Relaxed structures from a DFT study of Au on Al's site in GaAlAs2 (P-4m2)

They can include metastable forms and reference structures, such as a clean host or a free molecule. Learned potentials proposed many of the starting structures, and made any amorphous part.

A periodic cell (Al11As24AuGa12, atomic moments summing to 1.2 μB), relaxed in r2SCAN:
48
Lattice="-4.0142 -8.0284 -5.6691 4.0142 -8.0284 5.6691 -8.0284 4.0142 5.6691" pbc="T T T"
Al -6.096 -6.02 -2.845
As -2.024 -12.039 -1.43
As -1.994 -8.058 -1.406
As -6.022 -8.024 -1.432
As -6.029 -4.01 -1.428
As -1.997 -3.99 -1.401
Ga -0.025 -12.049 0.005
Ga -8.014 -8.029 0.006
Ga -4.011 -8.025 -0.011
Ga -8.021 -4.003 0.023
Ga -4.014 -4.024 -0.015
As -0.12 -14.046 1.418
As -4.025 -10.039 1.418
As -0.022 -10.045 1.421
As -8.005 -6.023 1.427
As -4.013 -6.026 1.42
As 0 -6.024 1.415
As -7.906 -2.009 1.446
As -3.962 -2.003 1.408
As 0.016 -1.997 1.413
Au -10.05 -2.006 2.732
Al -2.023 -10.03 2.836
Al 1.985 -10.033 2.819
Al -10.021 -6.021 2.811
Al -2.003 -6.017 2.827
Al -5.938 -2.011 2.844
Al -1.977 -2.002 2.831
Al -6.021 -10.03 2.851
Al -6.008 -6.032 2.853
As -2.014 -8.023 4.242
As 1.988 -8.025 4.245
As -2.012 -4.011 4.237
As -6.002 0.003 4.25
As -6.025 -12.029 4.273
As -6.021 -8.037 4.277
As -6.004 -4.02 4.251
Ga -4.006 -8.038 5.698
Ga -0.014 -8.022 5.671
Ga 3.994 -8.014 5.674
Ga -8.021 -4.015 5.657
Ga -4.007 -4.016 5.678
Ga -0.015 -4.012 5.663
Ga -8.014 -0.004 5.659
As -4.026 -6.02 7.104
As -0.061 -6.015 7.088
As -4.009 -2.008 7.098
Al -2.035 -6.01 8.527
Al -6.026 -2.006 8.489

A periodic cell (Al11As24AuGa12, charge +2), relaxed in r2SCAN:
48
Lattice="-4.0142 -8.0284 -5.6691 4.0142 -8.0284 5.6691 -8.0284 4.0142 5.6691" pbc="T T T"
Ga -4.014 -8.02 -5.661
Al -6.16 -6.016 -2.817
As -2.006 -8.089 -1.467
As -6.036 -8.045 -1.457
As -2.023 -3.984 -1.461
As -2.014 -12.058 -1.406
As -6.056 -3.984 -1.415
Ga -4.034 -8.017 -0.055
Ga -0.001 -12.031 0.006
Ga -8.047 -4.022 0.036
Ga -4.034 -4.049 -0.042
As -4.026 -10.031 1.388
As -0.046 -10.028 1.413
As -7.984 -6.049 1.415
As -4.01 -6.041 1.398
As -0.015 -6.037 1.398
As -3.933 -2.015 1.372
As 0.014 -2.025 1.373
As -0.137 -14.037 1.504
As -7.878 -2.009 1.507
Al -10.012 -6.081 2.749
Au -10.026 -2.012 2.714
Al -6.013 -10.018 2.836
Al -2.048 -10.008 2.826
Al -5.996 -6.045 2.846
Al -2.013 -6.025 2.816
Al -5.87 -2.034 2.848
Al -1.964 -2.028 2.802
As -5.984 -4.037 4.249
As -2.005 -4.02 4.222
As -5.985 -0.007 4.238
As -6.021 -12.009 4.283
As -6.008 -8.045 4.294
As -2.026 -8.025 4.261
As 1.989 -8.001 4.278
Ga -8.017 -4.004 5.604
Ga -0.021 -4.013 5.649
Ga -8.011 -0.044 5.596
Ga -4.014 -8.013 5.716
Ga -0.023 -8.015 5.668
Ga -3.985 -4.014 5.664
Ga -3.993 -0.033 5.664
As -4.017 -6.003 7.116
As -0.079 -6.008 7.086
As -4.004 -2.021 7.1
Al -6.049 -5.961 8.444
Al -2.037 -6.003 8.538
Al -6.027 -2.007 8.46

A periodic cell (Al11As24AuGa12, charge +2, atomic moments summing to 1.2 μB), relaxed in r2SCAN:
48
Lattice="-4.0142 -8.0284 -5.6691 4.0142 -8.0284 5.6691 -8.0284 4.0142 5.6691" pbc="T T T"
Al -6.02 -6.024 -2.819
Au -1.993 -6.016 -2.796
As -2.013 -12.038 -1.413
As -6.025 -8.027 -1.419
As -6.023 -4.002 -1.42
As -2.01 -8.082 -1.346
As -2.023 -3.962 -1.338
Ga -4.047 -8.022 0.021
Ga -8.047 -4.049 -0.035
Ga -4.053 -4.013 0.027
As -0.019 -14.044 1.381
As -4.012 -10.048 1.421
As -0.006 -10.049 1.434
As -8.024 -6.025 1.412
As -4.016 -6.02 1.44
As -0.003 -6.021 1.443
As -8.005 -2.013 1.378
As -4.028 -1.988 1.437
As -0.019 -1.991 1.428
Al -6.024 -10.028 2.816
Al -2.015 -10.026 2.834
Al -10.033 -6.024 2.788
Al -6.029 -6.013 2.831
Al -2.009 -6.012 2.842
Al -2.018 -2.009 2.845
Al -6.03 -2.013 2.865
As -6.021 -12.042 4.222
As -6.017 -8.028 4.232
As -2.003 -8.029 4.249
As -2.009 -4.012 4.249
As -6.022 0.011 4.249
As 2.003 -8.027 4.263
As -6.022 -4.022 4.258
Ga -8.013 -7.989 5.63
Ga -4.022 -8.001 5.637
Ga -0.003 -8.029 5.668
Ga -8.002 -4.006 5.685
Ga -4.008 -4.012 5.663
Ga -0.006 -4.011 5.66
Ga -8.001 -0.01 5.678
Ga -4.017 -0.012 5.658
As -4.001 -6.025 7.086
As 0.015 -6.019 7.082
As -4.013 -2.011 7.085
Al -6.009 -6.017 8.465
Al -1.994 -6.029 8.488
Al -6.011 -2.004 8.48
Ga -3.994 -4.046 11.3

A periodic cell (Al11As24AuGa12, charge -2), relaxed in r2SCAN:
48
Lattice="-4.0142 -8.0284 -5.6691 4.0142 -8.0284 5.6691 -8.0284 4.0142 5.6691" pbc="T T T"
Al -5.986 -6.031 -2.872
Al -1.992 -9.998 -2.775
As -2.023 -12.047 -1.445
As -1.988 -8.052 -1.368
As -5.994 -8.014 -1.399
As -5.968 -4.04 -1.433
As -1.972 -3.982 -1.37
Ga -4.005 -12.052 0.017
Ga -0.03 -12.096 0.004
Ga -3.958 -8.058 0.022
Ga -0.024 -8.069 0.024
Ga -8.017 -8.005 0.008
Ga -7.968 -3.985 0.003
Ga -3.949 -3.982 0.006
Ga -0.013 -3.964 0.031
As -0.024 -14.068 1.382
As 0.024 -10.085 1.435
As -8.018 -6.003 1.443
As -3.997 -6.016 1.426
As 0.019 -6.014 1.406
As -7.954 -2.007 1.386
As -4.016 -10.061 1.462
As -3.98 -1.984 1.459
As 0.037 -1.97 1.46
Al -1.978 -10.059 2.841
Al -6.001 -6.024 2.846
Al -1.978 -6.009 2.821
Al 2.002 -6.021 2.831
Au -10.011 -1.999 2.813
Al -6.014 -1.99 2.821
Al -6.019 -10.052 2.87
Al 2.003 -10.073 2.88
Al -1.97 -1.981 2.856
As -1.978 -8.018 4.216
As 2.003 -8.031 4.214
As -6.015 -12.058 4.272
As -6.014 -8.031 4.26
As -6.029 -4.007 4.25
As -2.001 -4.009 4.254
As -6.024 0.007 4.263
Ga -3.97 -8.065 5.671
Ga 0.017 -8.032 5.669
Ga 3.987 -8.007 5.675
Ga -4.022 -4.022 5.679
As -4.025 -6.036 7.095
As -0.015 -6.034 7.106
As -4.003 -2.003 7.099
Al -2.023 -6.021 8.514

A periodic cell (Al11As24AuGa12, charge -1, atomic moments summing to 0.6 μB), relaxed in r2SCAN:
48
Lattice="-4.0142 -8.0284 -5.6691 4.0142 -8.0284 5.6691 -8.0284 4.0142 5.6691" pbc="T T T"
Al -6.022 -6.024 -2.876
Al -2.001 -9.959 -2.822
As -2.034 -12.01 -1.45
As -6.02 -8.005 -1.408
As -5.992 -4.03 -1.442
As -2.008 -8.009 -1.33
As -1.998 -4.014 -1.334
Ga -0.038 -12.072 -0.016
Ga -8.032 -8.001 0.01
Ga -4.013 -8.031 0.034
Ga -0.007 -8.044 0.034
Ga -7.987 -3.971 -0.012
Ga -4.005 -3.996 0.025
Ga 0.004 -3.984 0.032
As -0.063 -14.054 1.371
As 0.001 -10.075 1.422
As -4.026 -10.049 1.447
As -8.025 -5.984 1.427
As -4.024 -6.011 1.449
As 0.009 -6.01 1.429
As -7.96 -1.99 1.385
As -3.99 -1.977 1.443
As 0.012 -1.964 1.44
Al 1.999 -10.098 2.834
Al -1.997 -10.045 2.835
Al -1.998 -5.999 2.83
Al 2.001 -6.013 2.833
Au -10.042 -2.001 2.789
Al -6.016 -1.986 2.818
Al -6.028 -10.038 2.856
Al -6.029 -6.012 2.857
Al -1.99 -1.979 2.851
As 1.997 -8.052 4.214
As -1.989 -8.014 4.213
As -6.022 -12.046 4.258
As -6.03 -8.026 4.253
As -6.038 -3.994 4.251
As -2.02 -3.998 4.252
As -6.028 0.015 4.255
Ga -3.986 -8.05 5.647
Ga 0.005 -8.024 5.66
Ga 3.988 -8.008 5.654
Ga -4.035 -4.008 5.679
Ga -0.009 -4.008 5.671
As -4.027 -6.035 7.081
As -0.031 -6.021 7.089
As -4.015 -1.995 7.099
Al -2.031 -6.013 8.505

A periodic cell (Al11As24AuGa12, charge +1, atomic moments summing to 0.6 μB), relaxed in r2SCAN:
48
Lattice="-4.0142 -8.0284 -5.6691 4.0142 -8.0284 5.6691 -8.0284 4.0142 5.6691" pbc="T T T"
Al -6.097 -6.02 -2.852
As -2.027 -12.028 -1.429
As -6.023 -8.021 -1.433
As -1.982 -8.033 -1.378
As -6.034 -4.008 -1.426
As -2.003 -4.013 -1.375
Ga -0.024 -12.042 -0.015
Ga -8.013 -8.032 0.001
Ga -4.022 -8.014 -0.01
Ga -8.028 -4.013 0.012
Ga -4.033 -4.033 -0.007
As -0.108 -14.037 1.425
As -0.027 -10.052 1.419
As -4.02 -10.039 1.411
As -8.002 -6.022 1.428
As -4.018 -6.026 1.433
As -0.002 -6.022 1.434
As -3.965 -2.001 1.407
As 0.006 -1.991 1.412
As -7.924 -2.01 1.459
Au -10.056 -2.006 2.749
Al -6.018 -10.025 2.837
Al -2.026 -10.027 2.832
Al -10.02 -6.002 2.792
Al -2.009 -6.016 2.836
Al -5.941 -2.017 2.843
Al -1.983 -2.007 2.833
Al -6.012 -6.03 2.859
As -2.015 -8.028 4.248
As -2.011 -4.012 4.241
As -6.021 -12.026 4.265
As -6.023 -8.042 4.275
As 1.995 -8.037 4.251
As -6.001 -4.021 4.258
As -6 0.003 4.251
Ga -4.013 -8.035 5.683
Ga -0.011 -8.024 5.663
Ga 4.006 -8.019 5.659
Ga -8 -4.006 5.671
Ga -4.002 -4.013 5.674
Ga -0.016 -4.012 5.659
Ga -8.001 -0.014 5.66
As -4.021 -6.024 7.099
As -0.058 -6.016 7.086
As -4.008 -2.009 7.098
Al -6.037 -6.037 8.463
Al -2.033 -6.013 8.52
Al -6.02 -2.004 8.483

A periodic cell (Al11As24AuGa12, charge +1, atomic moments summing to 1.8 μB), relaxed in r2SCAN:
48
Lattice="-4.0142 -8.0284 -5.6691 4.0142 -8.0284 5.6691 -8.0284 4.0142 5.6691" pbc="T T T"
Al -6.023 -6.022 -2.813
Au -1.997 -6.017 -2.795
As -2.014 -12.05 -1.417
As -2.015 -8.109 -1.373
As -6.023 -8.029 -1.42
As -6.02 -4.003 -1.419
As -2.012 -3.934 -1.367
Ga -4.035 -8.033 0.018
Ga -8.041 -4.041 -0.014
Ga -4.033 -4.009 0.017
As -0.031 -14.05 1.376
As -4.017 -10.048 1.426
As -0.005 -10.046 1.432
As -8.027 -6.028 1.414
As -4.013 -6.02 1.423
As -0.001 -6.025 1.425
As -7.991 -2.006 1.373
As -4.024 -1.992 1.431
As -0.013 -1.998 1.427
Al -6.025 -10.032 2.831
Al -2.015 -10.029 2.837
Al -10.034 -6.044 2.806
Al -6.023 -6.016 2.827
Al -2.006 -6.012 2.832
Al -2.014 -2.006 2.844
Al -6.024 -2.01 2.866
As -6.022 -12.043 4.233
As -6.017 -8.023 4.234
As -2.003 -8.023 4.241
As -2.009 -4.013 4.244
As -6.022 0.01 4.247
As 1.998 -8.018 4.256
As -6.023 -4.023 4.251
Ga -8.016 -8.001 5.645
Ga -8.019 3.987 5.644
Ga -4.017 -8.002 5.651
Ga -0.007 -8.026 5.672
Ga -8.019 -4.017 5.673
Ga -4.01 -4.009 5.666
Ga -0.006 -4.013 5.666
Ga -8.01 -0.004 5.677
Ga -4.015 -0.008 5.664
As -4.004 -6.016 7.085
As 0.008 -6.019 7.084
As -4.012 -2.008 7.087
Al -6.013 -5.997 8.479
Al -1.999 -6.023 8.498
Al -6.016 -2.005 8.486

A periodic cell (Al23As48AuGa24, charge +2), relaxed in r2SCAN:
96
Lattice="8.0284 0 -11.3381 4.0142 12.0426 -5.6691 8.0284 4.0142 11.3381" pbc="T T T"
Al 10.041 10.038 -14.181
As 10.031 8.029 -12.767
As 10.038 12.048 -12.772
As 14.133 11.967 -12.777
Ga 12.039 8.029 -11.367
Ga 12.056 12.096 -11.395
As 12.081 10.042 -9.971
As 7.985 2.086 -9.917
As 12.031 6.009 -9.924
As 7.993 6.053 -9.942
As 8.028 10.048 -9.93
As 16.07 14.048 -9.927
Al 9.997 6.055 -8.558
Al 10.052 10.044 -8.565
Au 10.071 2.017 -8.499
Al 14.058 10.039 -8.521
As 5.972 4.038 -7.08
As 9.924 4.072 -7.104
As 6.019 8.034 -7.097
As 10.041 8.039 -7.119
As 14.044 8.025 -7.116
As 6.046 12.04 -7.093
As 10.085 12.026 -7.141
As 14.064 12.044 -7.112
Ga 7.946 4.046 -5.657
Ga 12.018 3.962 -5.729
Ga 8.026 8.013 -5.7
Ga 12.041 8.019 -5.703
Ga 8.084 11.969 -5.728
Ga 12.064 12.027 -5.692
Ga 16.06 12.039 -5.679
Ga 4.082 12.055 -5.634
As 4.008 2.012 -4.253
As 8.041 2.022 -4.271
As 12.018 6.002 -4.289
As 8.065 10.002 -4.271
As 12.052 10.024 -4.271
As 16.053 10.037 -4.259
As 12.061 14.034 -4.274
As 16.065 14.049 -4.258
As 4 6.035 -4.242
As 8.012 6.029 -4.234
As 4.03 10.042 -4.24
Al 6.016 2.004 -2.856
Al 14.048 6.001 -2.864
Al 6.055 9.98 -2.871
Al 10.059 10.012 -2.851
Al 14.049 10.039 -2.854
Al 10.045 2.007 -2.849
Al 5.991 6.001 -2.827
Al 10.034 6.002 -2.848
Al 18.047 10.038 -2.839
Al 10.075 14.016 -2.832
Al 14.06 14.049 -2.845
As 14.015 8.021 -1.451
As 1.986 4.003 -1.433
As 6.006 3.979 -1.401
As 10.041 4.006 -1.426
As 14.076 4.033 -1.402
As 6.033 7.995 -1.414
As 10.038 8.014 -1.435
As 10.07 12.016 -1.426
As 14.049 12.045 -1.439
Ga 3.956 3.994 0.019
Ga 8.03 4.006 -0.003
Ga 12.055 4.013 -0.004
Ga 8.039 8.013 -0.008
Ga 12.03 8.031 -0.009
Ga 16.029 8.083 -0.037
Ga 8.098 12.023 0.009
Ga 12.068 12.041 0.001
Ga 16.045 12.071 -0.027
As 4.071 1.898 1.376
As 8.026 6.012 1.415
As 12.035 6.028 1.409
As 8.044 10.014 1.421
As 12.038 10.038 1.414
As 12.048 14.055 1.412
Al 6.014 6.014 2.82
Al 10.029 6.022 2.834
Al 10.046 10.033 2.836
Al 14.027 10.045 2.825
Al 14.052 14.05 2.824
Al 10.063 14.052 2.84
Al 14.013 6.048 2.865
As 6.002 3.995 4.218
As 10.03 4.012 4.237
As 10.018 8.026 4.246
As 10.039 12.046 4.242
Ga 8.023 4.011 5.654
Ga 12.032 4.026 5.66
Ga 8.012 8.033 5.658
Ga 12.001 8.042 5.685
Ga 12.041 12.047 5.659
As 8.022 6.02 7.071
Al 10.026 6.011 8.492

A periodic cell (Al23As48AuGa24, charge -1, atomic moments summing to 0.6 μB), relaxed in r2SCAN:
96
Lattice="8.0284 0 -11.3381 4.0142 12.0426 -5.6691 8.0284 4.0142 11.3381" pbc="T T T"
Al 10.058 10.035 -14.174
As 10.039 8.022 -12.759
As 14.098 11.994 -12.775
As 10.045 12.053 -12.779
Ga 8.043 12.042 -11.35
Ga 12.076 12.066 -11.385
Ga 8.034 8.012 -11.334
Ga 12.043 8.011 -11.332
As 7.965 1.986 -9.947
As 8.032 6.01 -9.911
As 12.026 6.003 -9.904
As 8.032 10.036 -9.924
As 12.061 10.038 -9.939
As 16.052 14.051 -9.94
Au 10.024 2.047 -8.528
Al 6.029 6.015 -8.501
Al 10.026 6.021 -8.472
Al 6.024 10.042 -8.503
Al 10.052 10.045 -8.528
Al 14.056 10.03 -8.509
Al 14.054 14.045 -8.519
As 6.035 4.008 -7.096
As 10.042 4.064 -7.055
As 6.025 8.029 -7.092
As 14.042 8.024 -7.091
As 10.037 8.053 -7.102
As 6.022 12.04 -7.082
As 10.058 12.042 -7.119
As 14.063 12.04 -7.096
Ga 4.032 4.011 -5.677
Ga 8.057 4.054 -5.676
Ga 12.011 4.051 -5.666
Ga 4.019 8.034 -5.663
Ga 8.034 8.035 -5.672
Ga 12.031 8.034 -5.671
Ga 8.054 12.047 -5.682
Ga 12.05 12.05 -5.683
Ga 16.069 12.039 -5.668
As 4.021 2.008 -4.25
As 8.041 2.021 -4.271
As 4.025 10.049 -4.256
As 8.036 10.037 -4.258
As 12.04 10.051 -4.257
As 16.08 14.056 -4.251
As 4.013 6.019 -4.245
As 8.017 6.041 -4.229
As 12.047 6.05 -4.227
As 16.062 10.031 -4.242
As 12.079 14.051 -4.246
Al 6.039 2.005 -2.853
Al 2.013 1.999 -2.83
Al 2.011 6 -2.819
Al 6.014 6.012 -2.821
Al 10.032 6.031 -2.831
Al 14.046 6.031 -2.829
Al 6.03 10.022 -2.844
Al 10.034 10.037 -2.84
Al 14.041 10.039 -2.846
Al 10.069 14.038 -2.836
Al 14.079 14.045 -2.837
As 14.028 3.999 -1.456
As 1.993 3.996 -1.398
As 6.014 3.995 -1.416
As 10.028 4.012 -1.431
As 6.014 8.013 -1.415
As 10.02 8.036 -1.418
As 14.03 8.045 -1.431
As 10.054 12.036 -1.416
As 14.06 12.039 -1.421
Ga 4 3.966 0.038
Ga 8.025 4.008 -0.004
Ga 12.038 4.02 -0.014
Ga 16.024 4.04 -0.015
Ga 8.017 8.022 0.006
Ga 12.027 8.031 -0.005
Ga 16.02 7.996 0.014
Ga 8.034 12.033 -0.012
Ga 12.052 12.034 -0.001
As 4.085 1.946 1.432
As 8.009 6.015 1.426
As 12.003 6.026 1.416
As 8.043 10.028 1.434
As 12.051 10.034 1.428
As 12.046 14.049 1.416
Al 6.004 6.008 2.837
Al 10.013 6.016 2.831
Al 14.032 6.026 2.794
Al 10.047 10.027 2.841
Al 10.02 14.039 2.809
As 10.037 4.011 4.246
As 10.042 12.042 4.245
As 6.005 4.007 4.25
As 10.039 8.023 4.251
Ga 8.017 4.014 5.659
Ga 8.025 8.024 5.666
As 8.029 6.022 7.094

A periodic cell (Al23As48AuGa24, charge +1, atomic moments summing to 1.8 μB), relaxed in r2SCAN:
96
Lattice="8.0284 0 -11.3381 4.0142 12.0426 -5.6691 8.0284 4.0142 11.3381" pbc="T T T"
As 10.029 8.024 -12.762
As 10.033 12.035 -12.759
As 14.048 11.994 -12.707
Ga 12.033 8.034 -11.349
Ga 12.018 12.047 -11.328
As 7.981 2.01 -9.963
As 8.025 6.022 -9.923
As 12.049 6.025 -9.921
As 8.027 10.036 -9.92
As 12.046 10.026 -9.911
As 16.061 14.049 -9.905
Al 6.016 2.002 -8.487
Au 10.043 1.998 -8.507
Al 10.034 6.024 -8.529
Al 10.028 10.033 -8.509
Al 14.052 10.031 -8.5
Al 14.052 14.046 -8.495
As 6.02 4.016 -7.094
As 6.017 8.028 -7.095
As 10.036 8.022 -7.09
As 14.05 8.025 -7.088
As 6.02 12.043 -7.1
As 10.042 12.042 -7.097
As 14.052 12.038 -7.091
As 10.041 4.052 -7.046
Ga 8.005 4.008 -5.66
Ga 12.067 4.004 -5.654
Ga 8.022 8.033 -5.678
Ga 12.045 8.029 -5.671
Ga 8.02 12.031 -5.683
Ga 12.046 12.047 -5.674
Ga 16.055 12.04 -5.67
As 4.018 2.009 -4.256
As 12.041 10.042 -4.253
As 16.054 10.039 -4.25
As 8.033 2.008 -4.243
As 4.014 6.024 -4.25
As 8.034 6.028 -4.248
As 12.044 6.03 -4.243
As 4.011 10.037 -4.247
As 8.032 10.039 -4.248
As 12.048 14.052 -4.25
As 16.058 14.05 -4.25
Al 6.014 2.005 -2.839
Al 6.017 6.025 -2.842
Al 10.039 6.017 -2.83
Al 14.06 6.017 -2.836
Al 6.02 10.025 -2.848
Al 10.04 10.028 -2.836
Al 14.051 10.036 -2.841
Al 10.048 14.05 -2.818
Al 14.055 14.047 -2.834
Al 18.06 14.044 -2.837
As 2.008 4.013 -1.434
As 6.034 4.013 -1.43
As 10.034 4.013 -1.419
As 14.043 4.014 -1.422
As 6.021 8.023 -1.413
As 10.03 8.026 -1.418
As 14.036 8.027 -1.426
As 10.037 12.038 -1.421
As 14.046 12.04 -1.426
Ga 4.009 4.04 -0.024
Ga 8.03 4.014 0.003
Ga 12.04 4.012 0.002
Ga 8.027 8.021 0.005
Ga 12.039 8.029 0.003
Ga 16.062 8.043 -0.019
Ga 8.05 12.044 0.014
Ga 12.047 12.04 0.001
Ga 16.051 12.045 -0.007
As 4.069 2.02 1.37
As 8.031 6.018 1.426
As 12.046 6.023 1.417
As 8.034 10.028 1.431
As 12.043 10.038 1.422
As 12.04 14.052 1.418
Al 6.024 6.022 2.834
Al 10.039 6.018 2.836
Al 10.045 10.03 2.841
Al 14.05 10.035 2.83
Al 10.045 14.041 2.839
Al 14.049 14.045 2.826
As 10.035 4.012 4.244
As 10.035 8.023 4.249
As 10.034 12.039 4.25
As 6.024 4.018 4.251
Ga 8.036 4.017 5.669
Ga 12.035 4.011 5.666
Ga 8.028 8.031 5.669
Ga 12.039 8.031 5.666
Ga 12.04 12.039 5.666
Ga 12.049 16.037 5.655
As 8.03 6.026 7.087
Al 10.039 6.019 8.491
Al 10.032 10.037 8.494

A periodic cell (Al23As48AuGa24, atomic moments summing to 1.2 μB), relaxed in r2SCAN:
96
Lattice="8.0284 0 -11.3381 4.0142 12.0426 -5.6691 8.0284 4.0142 11.3381" pbc="T T T"
Al 10.031 6.023 -14.168
Al 10.046 10.044 -14.171
As 10.031 8.033 -12.761
As 14.099 11.973 -12.758
As 10.043 12.052 -12.762
Ga 12.071 12.057 -11.37
Ga 12.038 8.018 -11.34
As 7.986 2.044 -9.925
As 8.019 6.033 -9.921
As 12.028 6.002 -9.921
As 8.025 10.042 -9.922
As 12.055 10.032 -9.936
As 16.055 14.044 -9.929
Au 10.075 2.043 -8.47
Al 10.02 6.049 -8.504
Al 10.046 10.038 -8.531
Al 14.05 10.025 -8.507
Al 14.051 14.044 -8.513
As 6.007 4.028 -7.082
As 9.964 4.096 -7.059
As 6.016 8.035 -7.092
As 14.043 8.015 -7.095
As 10.037 8.052 -7.096
As 6.029 12.046 -7.088
As 10.067 12.033 -7.125
As 14.061 12.036 -7.099
Ga 12.007 4.003 -5.694
Ga 4.012 8.039 -5.667
Ga 8.028 8.031 -5.678
Ga 12.037 8.021 -5.673
Ga 8.067 12.01 -5.704
Ga 12.054 12.039 -5.683
Ga 16.061 12.042 -5.669
Ga 7.997 4.053 -5.641
As 4.01 2.01 -4.25
As 8.035 2.012 -4.265
As 12.038 6.013 -4.252
As 8.041 10.026 -4.257
As 12.042 10.034 -4.259
As 12.062 14.039 -4.253
As 4.005 6.027 -4.246
As 8.012 6.048 -4.221
As 4.025 10.044 -4.242
As 16.056 10.035 -4.249
As 16.069 14.051 -4.249
Al 6.028 2.003 -2.85
Al 6.004 6.012 -2.824
Al 10.034 6.017 -2.834
Al 14.046 6.02 -2.836
Al 6.041 10.001 -2.842
Al 10.042 10.025 -2.839
Al 14.045 10.042 -2.845
Al 10.051 14.029 -2.84
Al 14.063 14.052 -2.837
As 1.999 4.012 -1.418
As 6.019 3.998 -1.422
As 10.038 4.007 -1.425
As 14.058 4.018 -1.415
As 6.018 8.005 -1.412
As 10.032 8.022 -1.42
As 14.031 8.035 -1.433
As 10.048 12.029 -1.423
As 14.049 12.045 -1.427
Ga 0.025 0.021 0.023
Ga 4 3.979 0.013
Ga 8.027 4 -0.005
Ga 12.046 4.016 -0.001
Ga 8.026 8.013 0.003
Ga 12.035 8.03 0.001
Ga 16.042 8.047 -0.007
Ga 8.054 12.019 0.009
Ga 12.048 12.04 0.002
Ga 16.05 12.052 -0.005
As 4.069 1.933 1.382
As 8.02 6.005 1.42
As 12.03 6.023 1.42
As 8.037 10.011 1.435
As 12.042 10.035 1.423
As 12.043 14.051 1.417
Al 6.007 6.007 2.827
Al 10.024 6.02 2.834
Al 14.034 6.039 2.846
Al 10.043 10.033 2.844
Al 14.045 10.042 2.835
Al 10.035 14.054 2.83
Al 14.048 14.058 2.834
As 6.002 4 4.237
As 10.031 4.016 4.245
As 10.037 12.047 4.245
As 10.027 8.025 4.251
Ga 8.015 4.013 5.66
Ga 12.043 4.019 5.664
Ga 8.018 8.027 5.668
Ga 12.029 8.034 5.674
As 8.023 6.018 7.087
Al 10.031 6.021 8.504

A periodic cell (Al23As48AuGa24, charge -2), relaxed in r2SCAN:
96
Lattice="8.0284 0 -11.3381 4.0142 12.0426 -5.6691 8.0284 4.0142 11.3381" pbc="T T T"
Al 10.061 10.041 -14.165
As 10.06 12.051 -12.76
As 10.044 8.026 -12.749
As 14.053 12.006 -12.741
Ga 8.037 8.011 -11.319
Ga 12.052 8.004 -11.311
Ga 8.054 12.043 -11.344
Ga 12.095 12.009 -11.343
As 7.989 2.005 -9.94
As 8.043 6.001 -9.908
As 12.03 5.99 -9.91
As 8.03 10.036 -9.914
As 12.04 10.01 -9.897
As 16.048 14.041 -9.942
Au 10.037 2.011 -8.51
Al 6.038 6.018 -8.496
Al 10.038 6.011 -8.456
Al 6.023 10.048 -8.491
Al 10.045 10.035 -8.5
Al 14.054 10.02 -8.497
As 6.047 4.006 -7.091
As 10.039 4.05 -7.066
As 6.031 8.033 -7.083
As 14.046 8.021 -7.073
As 10.029 8.052 -7.084
As 6.025 12.045 -7.072
As 10.057 12.042 -7.119
As 14.062 12.041 -7.097
Ga 4.047 4.006 -5.666
Ga 8.079 4.043 -5.672
Ga 11.999 4.042 -5.67
Ga 4.024 8.045 -5.653
Ga 12.028 8.031 -5.656
Ga 16.065 12.041 -5.668
Ga 8.064 12.09 -5.665
Ga 12.046 12.059 -5.683
Ga 8.038 8.052 -5.645
As 8.04 2.004 -4.272
As 12.031 10.056 -4.256
As 16.085 14.057 -4.251
As 4.027 2.002 -4.238
As 4.017 6.02 -4.246
As 8.022 6.046 -4.229
As 12.055 6.039 -4.219
As 16.061 10.033 -4.24
As 4.031 10.055 -4.244
As 8.019 10.065 -4.243
As 12.078 14.05 -4.237
Al 10.037 2.007 -2.854
Al 2.019 2.005 -2.815
Al 6.055 2.009 -2.846
Al 2.015 6.009 -2.817
Al 6.03 6.024 -2.83
Al 10.034 6.04 -2.829
Al 14.048 6.036 -2.815
Al 6.025 10.045 -2.791
Al 10.022 10.053 -2.833
Al 14.034 10.053 -2.847
Al 14.08 14.05 -2.836
As 14.038 3.996 -1.451
As 2.007 4.011 -1.403
As 6.038 4.02 -1.446
As 10.034 4.016 -1.431
As 6.013 8.007 -1.413
As 10.022 8.043 -1.411
As 14.037 8.061 -1.436
As 14.055 12.047 -1.412
As 10.021 12.053 -1.417
Ga 4.046 3.964 0.006
Ga 8.027 4.003 -0.007
Ga 12.043 4.025 -0.014
Ga 16.029 4.057 0.004
Ga 8.012 8.023 0.014
Ga 12.036 8.028 -0.003
Ga 16.03 7.987 0.012
Ga 7.983 12.007 -0.006
Ga 12.028 12.04 -0.003
As 4.057 2.005 1.401
As 8.009 6.008 1.426
As 12.011 6.022 1.427
As 12.05 10.032 1.43
As 12.044 14.051 1.423
As 8.049 10.015 1.454
Al 6.015 2.008 2.8
Al 6.001 6.009 2.843
Al 10.014 6.017 2.836
Al 14.058 6.021 2.797
Al 10.012 14.041 2.809
Al 10.049 10.022 2.855
As 6.004 4.004 4.252
As 10.041 4.012 4.255
As 10.051 8.018 4.266
As 10.045 12.045 4.251
Ga 8.014 4.018 5.663
Ga 8.032 8.019 5.679
As 8.033 6.017 7.108
